Relaxed structures from a DFT study of the asymmetric 48.9° grain boundary (1 -4 0)/(-10 -2 7) (Σ51) in L12 Al3Li

They can include metastable forms and reference structures, such as a clean host or a free molecule. Learned potentials proposed many of the starting structures, and made any amorphous part.

A form of the boundary (276 Al and 92 Li atoms), relaxed in r2SCAN:
368
Lattice="12.0028 0 -0.0027 0 16.4963 0.0092 1.177 -1.1338 30.6846" pbc="T T T"
Al 6.001 0 0
Al 10.01 0.023 -0.003
Al 7.98 8.259 0.002
Li 3.977 1.935 0.477
Li 8.02 1.939 0.486
Li 12.003 1.942 0.492
Al 2.007 10.178 0.479
Al 5.999 10.182 0.468
Al 9.991 10.18 0.473
Al 1.996 3.881 0.98
Al 5.998 3.868 0.953
Al 10.015 3.877 0.98
Al 4.002 12.117 0.964
Al 7.998 12.121 0.96
Al 12.002 12.119 0.961
Li 3.996 5.836 1.466
Li 8.008 5.825 1.462
Li 12.007 5.819 1.452
Al 1.997 14.072 1.463
Al 6.006 14.07 1.452
Al 9.994 14.08 1.464
Al 2.018 7.771 1.944
Al 10.002 7.761 1.926
Al 4.002 16.012 1.935
Al 8.005 16.021 1.944
Al 5.996 7.768 1.953
Al 11.986 16.013 1.963
Al 5.991 1.449 2.412
Li 7.981 9.694 2.426
Li 11.993 9.678 2.392
Al 1.975 1.46 2.472
Al 10.022 1.469 2.497
Li 4.023 9.701 2.452
Al 3.982 3.385 2.915
Al 8.007 3.384 2.898
Al 12.019 3.395 2.925
Al 2.029 11.607 2.881
Al 6.009 11.616 2.893
Al 9.971 11.639 2.91
Al 5.991 5.32 3.345
Li 11.993 13.549 3.317
Li 4.025 13.566 3.335
Al 2.014 5.348 3.397
Al 10.029 5.328 3.392
Li 8 13.583 3.355
Al 3.948 7.311 3.933
Al 8.024 7.283 3.891
Al 12.03 7.283 3.853
Al 2.008 15.516 3.891
Al 6.02 15.533 3.879
Al 9.924 15.526 3.942
Li 3.914 0.956 4.37
Li 8.031 1.005 4.416
Al 9.95 9.215 4.363
Al 2.058 9.256 4.399
Al 6.005 9.252 4.439
Li 12.001 1.007 4.488
Al 12.009 11.125 4.741
Al 5.985 2.892 4.77
Al 2.006 2.927 4.939
Al 10.038 2.955 4.934
Al 8.015 11.117 4.896
Al 4.029 11.179 4.926
Li 8.026 4.872 5.212
Li 12.096 4.876 5.245
Al 2.038 13.112 5.222
Al 6.072 13.124 5.225
Li 3.915 4.905 5.316
Al 9.908 13.111 5.355
Al 5.982 6.783 5.603
Al 11.968 14.96 5.614
Al 10.083 6.79 5.743
Al 4.066 14.934 5.769
Al 2 6.882 5.95
Al 7.965 15.108 5.931
Al 5.872 0.568 6.148
Al 11.982 8.785 6.158
Li 1.949 0.303 6.649
Li 7.936 8.551 6.557
Li 4.119 8.754 6.731
Al 10.067 10.694 6.75
Li 10.088 0.598 6.837
Al 4.033 2.554 6.754
Al 8.019 2.637 6.81
Al 2.034 10.834 6.801
Al 6.046 10.852 6.91
Al 12.002 2.693 6.986
Al 6.007 4.388 6.985
Al 12.005 12.642 7.028
Al 1.901 4.562 7.433
Al 7.963 12.766 7.374
Al 11.111 5.282 7.698
Al 5.205 13.437 7.727
Li 2.406 13.695 8.024
Li 8.291 5.417 8.116
Al 7.471 0.305 8.174
Al 5.92 6.982 8.165
Al 12.068 15.201 8.184
Al 1.457 8.559 8.285
Li 4.539 -0.063 8.521
Li 10.535 8.183 8.626
Al 2.303 2.117 8.681
Al 3.267 6.642 8.65
Al 8.375 10.289 8.701
Li 9.366 14.897 8.666
Al 9.93 3.161 8.832
Al 3.956 11.366 8.783
Li 11.844 1.28 9.397
Al 5.205 4.718 9.407
Al 5.871 9.535 9.35
Al 7.227 2.818 9.501
Li 1.24 11.091 9.537
Al 11.228 12.985 9.49
Al 0.681 6.245 9.58
Al 6.744 14.482 9.554
Al 7.947 7.708 9.797
Al 1.964 16.019 9.83
Al 8.605 12.564 10.1
Al 9.243 0.867 10.174
Li 2.586 4.348 10.162
Al 3.285 9.104 10.213
Al 9.99 5.719 10.25
Li 3.991 13.986 10.291
Al 4.541 2.326 10.453
Al 10.543 10.575 10.511
Al 11.262 15.463 10.741
Al 11.918 3.792 10.812
Li 5.243 7.19 10.766
Al 5.932 12.024 10.756
Li 6.564 0.442 10.893
Al 0.572 8.695 10.91
Al 7.284 5.252 11.085
Al 1.288 13.554 11.14
Al 1.889 1.886 11.336
Li 7.888 10.11 11.349
Al 2.594 6.743 11.51
Al 8.607 14.977 11.522
Li 9.233 3.312 11.575
Al 3.252 11.572 11.564
Al 3.927 -0.063 11.724
Al 9.938 8.155 11.729
Al 4.594 4.765 12.032
Al 5.246 9.635 12.136
Li 10.576 13.042 12.074
Al 11.235 1.396 12.153
Al 5.926 14.491 12.238
Li 11.927 6.247 12.265
Al 6.583 2.84 12.407
Al 0.591 11.097 12.407
Al 7.274 7.676 12.559
Li 1.265 15.958 12.599
Al 1.896 4.312 12.81
Al 7.899 12.544 12.781
Al 8.566 0.908 12.901
Li 2.576 9.162 12.924
Al 9.264 5.746 13.041
Al 3.269 13.997 13.065
Li 3.904 2.353 13.235
Al 9.924 10.601 13.226
Al 4.587 7.211 13.449
Li 5.258 12.065 13.542
Al 10.584 15.467 13.462
Al 11.241 3.816 13.558
Al 5.918 0.421 13.695
Al 11.926 8.668 13.704
Li 6.606 5.274 13.885
Al 0.607 13.519 13.876
Al 1.231 1.874 14.069
Al 7.252 10.108 14.054
Al 1.915 6.728 14.237
Li 7.909 14.966 14.234
Al 8.579 3.326 14.363
Al 2.601 11.572 14.353
Al 3.251 -0.078 14.498
Li 9.255 8.167 14.497
Al 3.911 4.791 14.724
Al 9.915 13.022 14.725
Li 10.575 1.397 14.881
Al 4.591 9.637 14.872
Al 11.25 6.233 15.007
Al 5.255 14.479 15.018
Al 5.923 2.848 15.15
Li 11.939 11.088 15.159
Al 12.588 -0.558 15.34
Al 6.586 7.69 15.343
Li 1.234 4.292 15.527
Al 7.25 12.531 15.535
Al 7.918 0.9 15.668
Al 1.922 9.146 15.678
Al 8.582 5.743 15.813
Li 2.598 13.982 15.804
Al 3.258 2.357 15.961
Al 9.262 10.588 15.961
Li 3.918 7.212 16.189
Al 9.922 15.458 16.188
Al 10.572 3.808 16.333
Al 4.594 12.053 16.322
Al 11.258 8.652 16.448
Li 5.264 0.413 16.452
Al 5.921 5.271 16.632
Al 11.942 13.506 16.616
Al 12.566 1.861 16.809
Li 6.567 10.105 16.8
Al 1.247 6.712 16.982
Al 7.255 14.959 16.99
Li 7.915 3.315 17.144
Al 1.932 11.563 17.128
Al 2.589 -0.088 17.224
Al 8.586 8.168 17.236
Al 3.249 4.778 17.46
Li 9.269 13.027 17.45
Al 9.904 1.383 17.621
Al 3.909 9.634 17.644
Li 10.597 6.217 17.761
Al 4.607 14.472 17.785
Al 5.274 2.836 17.904
Al 11.277 11.067 17.876
Li 11.908 -0.579 18.086
Al 5.899 7.704 18.126
Al 12.581 4.282 18.279
Al 6.59 12.54 18.279
Al 7.247 0.889 18.448
Li 1.246 9.132 18.421
Al 7.927 5.744 18.55
Al 1.938 13.984 18.533
Li 2.597 2.338 18.611
Al 8.579 10.615 18.654
Al 3.235 7.224 18.957
Al 9.246 15.443 18.961
Al 9.921 3.808 19.122
Li 3.94 12.068 19.11
Al 4.566 0.403 19.164
Al 10.579 8.637 19.176
Li 5.285 5.27 19.337
Al 11.284 13.494 19.35
Al 11.885 1.826 19.545
Al 5.888 10.127 19.601
Al 12.601 6.684 19.775
Li 6.609 14.938 19.792
Al 1.911 -0.083 19.945
Al 7.241 3.356 19.93
Li 7.93 8.19 19.92
Al 1.255 11.588 19.873
Al 2.63 4.804 20.175
Al 8.631 13.054 20.232
Li 9.182 1.394 20.394
Al 3.183 9.661 20.435
Al 9.888 6.275 20.472
Li 10.587 11.031 20.524
Al 3.93 14.513 20.511
Al 4.567 2.816 20.585
Al 11.209 -0.639 20.855
Al 5.226 7.672 20.888
Al 6.429 0.897 21.131
Li 11.933 4.289 21.149
Al 12.492 9.135 21.106
Al 1.945 2.395 21.195
Al 5.945 12.561 21.184
Al 7.302 5.845 21.335
Al 7.968 10.661 21.279
Li 1.328 14.1 21.288
Al 9.217 4.014 21.902
Al 3.243 12.218 21.853
Li 3.807 0.482 22.02
Al 4.798 5.091 21.985
Al 9.906 8.738 22.035
Al 10.87 13.263 22.005
Li 2.638 7.197 22.059
Li 8.634 15.443 22.165
Al 11.716 6.82 22.401
Al 1.105 0.179 22.502
Al 7.253 8.398 22.521
Al 5.702 15.075 22.511
Li 4.882 9.962 22.57
Li 10.767 1.684 22.661
Al 7.968 1.942 22.958
Al 2.062 10.098 22.988
Al 5.21 2.614 23.311
Al 11.272 10.818 23.252
Al 1.168 2.738 23.658
Al 7.166 10.991 23.701
Al 1.171 12.687 23.7
Al 7.127 4.527 23.775
Li 3.085 14.781 23.849
Al 11.138 4.546 23.884
Al 3.106 4.685 23.935
Al 5.154 12.743 23.875
Al 9.14 12.826 23.931
Li 9.054 6.625 23.954
Li 11.224 15.077 24.036
Li 5.236 6.828 24.129
Al 1.191 6.594 24.528
Al 7.301 14.812 24.538
Al 11.173 8.498 24.736
Al 5.207 0.272 24.755
Al 9.107 0.445 24.916
Al 3.09 8.589 24.942
Al 1.205 0.42 25.072
Al 7.191 8.596 25.082
Al 3.265 2.268 25.33
Li 1.077 10.504 25.441
Li 9.258 10.474 25.369
Al 7.101 2.256 25.461
Al 11.135 2.267 25.464
Li 5.147 10.508 25.473
Al 11.167 12.453 25.746
Al 9.144 4.201 25.759
Al 5.158 4.262 25.789
Al 3.135 12.425 25.751
Al 1.164 4.254 25.944
Al 7.188 12.488 25.916
Al 7.168 6.128 26.247
Li 1.172 14.372 26.198
Al 11.115 6.124 26.287
Al 3.223 6.164 26.323
Li 5.142 14.375 26.269
Li 9.259 14.423 26.316
Al 3.249 -0.147 26.743
Al 7.153 -0.153 26.807
Al 11.165 -0.137 26.795
Al 1.143 8.097 26.832
Al 5.149 8.097 26.794
Al 9.225 8.069 26.752
Li 5.173 1.797 27.33
Al 11.159 10.031 27.289
Al 3.144 10.052 27.294
Al 7.182 10.059 27.341
Li 1.18 1.831 27.368
Li 9.148 1.814 27.35
Al 3.202 3.741 27.775
Al 7.164 3.764 27.792
Al 11.144 3.773 27.804
Al 1.154 11.985 27.761
Al 5.166 11.995 27.787
Al 9.191 11.994 27.77
Li 9.15 5.679 28.233
Al 3.15 13.911 28.188
Al 11.198 13.92 28.214
Li 1.18 5.702 28.294
Li 5.192 5.686 28.259
Al 7.182 13.93 28.273
Al 1.186 -0.633 28.722
Al 5.168 -0.642 28.742
Al 7.177 7.611 28.733
Al 11.155 7.608 28.742
Al 9.17 -0.633 28.75
Al 3.171 7.619 28.76
Al 3.179 1.3 29.222
Al 7.167 1.31 29.233
Al 11.176 1.308 29.222
Li 9.177 9.543 29.22
Li 1.166 9.561 29.234
Li 5.165 9.555 29.223
Al 1.171 3.261 29.725
Al 5.175 3.258 29.725
Al 9.171 3.263 29.722
Al 3.158 11.502 29.705
Al 7.175 11.512 29.732
Al 11.177 11.498 29.706
Al 3.182 5.2 30.213
Al 7.174 5.197 30.218
Al 11.165 5.202 30.206
Li 1.17 13.438 30.193
Li 5.153 13.441 30.199
Li 9.196 13.445 30.208
Al 1.177 7.114 30.685
Al 5.193 7.121 30.684
Al 3.163 15.357 30.689

A form of the boundary (276 Al and 92 Li atoms), relaxed in r2SCAN:
368
Lattice="12.0028 0 -0.0073 0 16.4963 0.0029 1.1204 -1.1053 30.7098" pbc="T T T"
Al 6.001 0 0
Al 9.996 0.012 -0.004
Al 0 8.248 0
Al 7.967 8.247 0
Al 4.017 8.255 0.001
Al 1.988 16.49 0.005
Li 3.977 1.934 0.486
Li 8.02 1.94 0.491
Li 12.002 1.943 0.496
Al 2.009 10.178 0.479
Al 6 10.183 0.469
Al 9.988 10.182 0.467
Al 1.996 3.879 0.987
Al 5.996 3.866 0.961
Al 10.011 3.88 0.981
Al 4.007 12.117 0.96
Al 7.994 12.122 0.953
Al 11.999 12.117 0.95
Al 6.005 14.07 1.44
Li 3.994 5.835 1.47
Li 8.004 5.825 1.467
Li 12.008 5.821 1.455
Al 2.003 14.072 1.462
Al 9.993 14.079 1.452
Al 9.998 7.759 1.927
Al 4.007 16.008 1.934
Al 8.002 16.02 1.941
Al 2.016 7.773 1.953
Al 5.995 7.766 1.954
Al 11.982 16.011 1.962
Al 5.991 1.445 2.421
Li 7.975 9.696 2.433
Li 11.988 9.676 2.389
Al 1.974 1.453 2.48
Al 10.02 1.475 2.496
Li 4.021 9.702 2.456
Al 3.977 3.383 2.926
Al 8.004 3.384 2.904
Al 12.018 3.393 2.931
Al 2.028 11.603 2.879
Al 6.008 11.623 2.906
Al 9.969 11.632 2.893
Al 5.982 5.323 3.35
Li 11.991 13.542 3.297
Li 4.034 13.56 3.343
Al 2.011 5.346 3.406
Al 10.025 5.328 3.396
Li 7.992 13.578 3.356
Al 3.947 7.308 3.939
Al 8.014 7.282 3.897
Al 12.026 7.283 3.862
Al 2.016 15.511 3.891
Al 6.022 15.522 3.877
Al 9.926 15.537 3.922
Li 3.916 0.952 4.374
Li 8.035 0.997 4.423
Al 5.995 9.249 4.447
Al 9.942 9.218 4.358
Al 2.05 9.255 4.404
Li 11.995 1.006 4.492
Al 12.004 11.122 4.724
Al 5.987 2.891 4.781
Al 10.032 2.956 4.937
Al 8.008 11.117 4.896
Al 4.007 11.178 4.925
Al 2.004 2.918 4.951
Li 8.016 4.874 5.217
Al 2.029 13.101 5.211
Li 3.909 4.9 5.331
Li 12.089 4.873 5.251
Al 6.084 13.128 5.267
Al 9.923 13.102 5.29
Al 5.975 6.782 5.615
Al 11.975 14.944 5.581
Al 10.073 6.794 5.744
Al 4.046 14.944 5.763
Al 7.993 15.101 5.923
Al 1.988 6.88 5.954
Al 5.887 0.549 6.139
Al 11.968 8.793 6.165
Li 7.917 8.575 6.568
Li 1.907 0.302 6.654
Li 4.096 8.758 6.728
Al 10.055 10.689 6.745
Li 10.044 0.588 6.84
Al 4.034 2.538 6.772
Al 8.012 2.65 6.823
Al 2.016 10.849 6.807
Al 6.004 10.862 6.894
Al 11.975 2.686 6.992
Al 5.997 4.391 7.001
Al 11.974 12.643 7.013
Al 1.877 4.56 7.443
Li 8.007 12.738 7.352
Al 11.092 5.282 7.702
Al 5.159 13.467 7.731
Li 2.332 13.738 8.022
Li 8.277 5.445 8.113
Al 11.908 15.263 8.145
Al 7.4 0.347 8.224
Al 5.894 6.996 8.176
Al 1.437 8.568 8.294
Li 4.468 -0.058 8.506
Li 10.527 8.194 8.641
Al 2.279 2.113 8.684
Al 3.241 6.65 8.656
Al 8.397 10.268 8.739
Al 9.281 14.958 8.679
Al 3.925 11.388 8.79
Al 9.905 3.177 8.851
Al 5.853 9.564 9.342
Li 11.815 1.313 9.426
Al 5.173 4.729 9.417
Al 7.205 2.848 9.518
Li 1.195 11.11 9.534
Al 11.149 13.007 9.464
Al 0.657 6.249 9.587
Al 6.679 14.514 9.576
Al 7.929 7.732 9.801
Al 1.873 16.005 9.821
Al 8.566 12.577 10.107
Al 9.208 0.886 10.193
Li 2.554 4.349 10.171
Al 3.262 9.121 10.218
Al 9.963 5.735 10.261
Li 3.917 13.997 10.296
Al 4.509 2.332 10.458
Al 10.52 10.582 10.534
Al 11.883 3.804 10.835
Li 5.216 7.208 10.769
Al 5.898 12.044 10.76
Al 11.232 15.47 10.773
Li 6.519 0.467 10.926
Al 0.544 8.705 10.919
Al 7.25 5.268 11.09
Al 1.243 13.563 11.143
Al 1.857 1.885 11.341
Li 7.857 10.117 11.37
Al 2.567 6.752 11.516
Al 8.571 14.992 11.535
Li 9.202 3.335 11.596
Al 3.216 11.583 11.577
Al 3.888 -0.053 11.736
Al 9.912 8.162 11.752
Al 4.562 4.775 12.043
Al 5.214 9.646 12.147
Li 10.546 13.044 12.072
Al 11.2 1.402 12.169
Al 5.894 14.5 12.244
Li 11.901 6.256 12.278
Al 6.55 2.85 12.422
Al 0.563 11.104 12.418
Al 7.246 7.687 12.569
Li 1.239 15.963 12.617
Al 1.865 4.318 12.822
Al 7.865 12.56 12.776
Al 8.534 0.917 12.921
Li 2.543 9.167 12.934
Al 9.232 5.758 13.052
Al 3.236 14.003 13.078
Li 3.869 2.36 13.249
Al 9.891 10.61 13.239
Al 4.556 7.222 13.456
Al 10.548 15.478 13.473
Al 11.209 3.827 13.574
Li 5.23 12.078 13.553
Al 5.873 0.426 13.705
Al 11.896 8.677 13.717
Li 6.571 5.286 13.895
Al 0.574 13.529 13.881
Al 1.203 1.88 14.083
Al 7.218 10.118 14.067
Al 1.881 6.734 14.246
Li 7.864 14.973 14.248
Al 8.548 3.343 14.376
Al 2.568 11.581 14.362
Al 3.217 -0.068 14.514
Li 9.223 8.175 14.516
Al 3.878 4.796 14.74
Al 9.877 13.031 14.728
Li 10.543 1.406 14.891
Al 4.554 9.646 14.884
Al 11.219 6.241 15.024
Al 5.213 14.485 15.028
Al 5.892 2.855 15.158
Li 11.902 11.099 15.167
Al 12.554 -0.55 15.348
Al 6.552 7.698 15.355
Li 1.203 4.297 15.543
Al 7.212 12.541 15.553
Al 7.892 0.912 15.683
Al 1.885 9.155 15.687
Al 8.55 5.751 15.826
Li 2.562 13.991 15.82
Al 3.228 2.365 15.982
Al 9.226 10.6 15.971
Li 3.881 7.222 16.194
Al 9.888 15.464 16.196
Al 10.536 3.816 16.348
Al 4.557 12.053 16.335
Li 5.241 0.423 16.463
Al 11.224 8.663 16.465
Al 5.886 5.278 16.643
Al 11.902 13.517 16.627
Al 12.531 1.867 16.83
Li 6.533 10.11 16.816
Al 1.208 6.719 16.993
Al 7.232 14.97 17.006
Al 1.895 11.569 17.136
Al 2.557 -0.082 17.238
Li 7.874 3.319 17.158
Al 8.548 8.174 17.254
Al 3.214 4.787 17.472
Li 9.236 13.037 17.462
Al 9.869 1.393 17.633
Al 3.873 9.638 17.658
Li 10.561 6.229 17.777
Al 4.57 14.479 17.79
Al 5.239 2.837 17.935
Al 11.239 11.079 17.889
Li 11.865 -0.567 18.093
Al 5.858 7.709 18.142
Al 12.541 4.293 18.293
Al 6.555 12.546 18.289
Li 1.204 9.141 18.433
Al 7.211 0.896 18.467
Al 1.905 13.994 18.541
Li 2.559 2.353 18.639
Al 7.891 5.751 18.564
Al 8.543 10.622 18.667
Al 3.192 7.235 18.958
Al 9.217 15.45 18.974
Al 9.888 3.813 19.134
Li 3.902 12.061 19.115
Al 4.533 0.405 19.176
Al 10.538 8.645 19.194
Li 5.248 5.28 19.341
Al 11.248 13.512 19.37
Al 11.861 1.833 19.568
Al 5.854 10.128 19.621
Al 12.56 6.691 19.792
Li 6.585 14.93 19.785
Al 1.872 -0.073 19.937
Li 7.888 8.188 19.941
Al 1.222 11.593 19.876
Al 7.206 3.352 19.951
Al 2.584 4.814 20.177
Al 8.596 13.065 20.252
Li 9.187 1.399 20.415
Al 3.141 9.661 20.45
Al 9.843 6.275 20.493
Li 10.55 11.048 20.539
Al 3.896 14.51 20.518
Al 4.538 2.82 20.604
Al 11.232 -0.609 20.889
Al 5.176 7.664 20.91
Al 6.425 0.883 21.135
Al 12.448 9.147 21.123
Al 1.956 2.389 21.246
Li 11.909 4.286 21.176
Al 5.899 12.548 21.192
Al 7.931 10.667 21.294
Li 1.289 14.083 21.285
Al 7.252 5.832 21.368
Al 9.18 4.008 21.921
Al 3.2 12.22 21.86
Al 3.824 0.439 22.031
Al 4.708 5.128 21.972
Al 10.826 13.283 22.027
Li 2.578 7.202 22.07
Al 9.863 8.747 22.055
Li 8.636 15.455 22.205
Al 11.668 6.828 22.417
Al 7.211 8.4 22.535
Al 5.704 15.049 22.486
Al 1.197 0.134 22.565
Li 4.827 9.952 22.598
Li 10.772 1.658 22.689
Al 7.945 1.93 22.98
Al 2.013 10.115 23.009
Al 11.227 10.836 23.267
Li 5.098 2.658 23.358
Al 1.131 2.754 23.697
Al 7.107 11.005 23.71
Al 1.129 12.711 23.719
Al 7.101 4.534 23.816
Al 11.088 4.547 23.904
Al 5.093 12.746 23.887
Al 9.07 12.859 23.939
Li 3.06 14.809 23.871
Al 3.049 4.707 23.966
Li 9.008 6.638 23.983
Li 5.187 6.821 24.143
Li 11.198 15.094 24.057
Al 1.136 6.603 24.546
Al 7.218 14.848 24.571
Al 5.111 0.296 24.787
Al 11.116 8.516 24.757
Al 9.058 0.453 24.948
Al 3.032 8.603 24.966
Al 1.13 0.452 25.13
Al 7.129 8.615 25.095
Al 3.181 2.295 25.42
Al 7.02 2.268 25.444
Li 9.196 10.497 25.379
Al 11.075 2.296 25.499
Li 1.016 10.523 25.459
Li 5.089 10.523 25.494
Al 9.097 4.218 25.786
Al 5.096 4.279 25.814
Al 3.072 12.44 25.774
Al 11.101 12.479 25.759
Al 7.118 12.506 25.929
Al 1.101 4.274 25.986
Li 1.109 14.39 26.218
Al 7.11 6.147 26.263
Al 11.054 6.141 26.306
Li 5.069 14.399 26.288
Li 9.189 14.445 26.337
Al 3.163 6.179 26.352
Al 3.178 -0.14 26.788
Al 7.082 -0.125 26.833
Al 11.088 -0.115 26.819
Al 1.079 8.114 26.849
Al 5.09 8.115 26.814
Al 9.158 8.089 26.772
Al 3.079 10.069 27.314
Al 11.093 10.05 27.305
Li 5.112 1.818 27.355
Li 9.071 1.836 27.368
Li 1.114 1.855 27.414
Al 7.122 10.073 27.361
Al 3.135 3.765 27.818
Al 7.097 3.773 27.805
Al 11.077 3.794 27.832
Al 1.086 12.003 27.78
Al 5.1 12.013 27.807
Al 9.127 12.013 27.785
Al 3.085 13.921 28.215
Al 11.13 13.944 28.23
Li 1.116 5.721 28.321
Li 5.129 5.7 28.277
Li 9.083 5.694 28.255
Al 7.113 13.952 28.289
Al 1.122 -0.615 28.748
Al 5.103 -0.624 28.769
Al 9.097 -0.611 28.776
Al 3.107 7.638 28.784
Al 7.11 7.63 28.756
Al 11.089 7.623 28.758
Al 11.101 1.325 29.248
Li 5.1 9.572 29.244
Li 9.111 9.562 29.24
Al 3.112 1.318 29.258
Al 7.099 1.326 29.27
Li 1.097 9.575 29.256
Al 3.093 11.516 29.73
Al 7.109 11.53 29.75
Al 11.108 11.517 29.724
Al 1.106 3.28 29.76
Al 5.11 3.274 29.757
Al 9.097 3.28 29.751
Al 3.117 5.215 30.244
Al 7.104 5.214 30.241
Al 11.096 5.218 30.232
Li 1.102 13.453 30.215
Li 5.085 13.457 30.22
Li 9.128 13.462 30.225
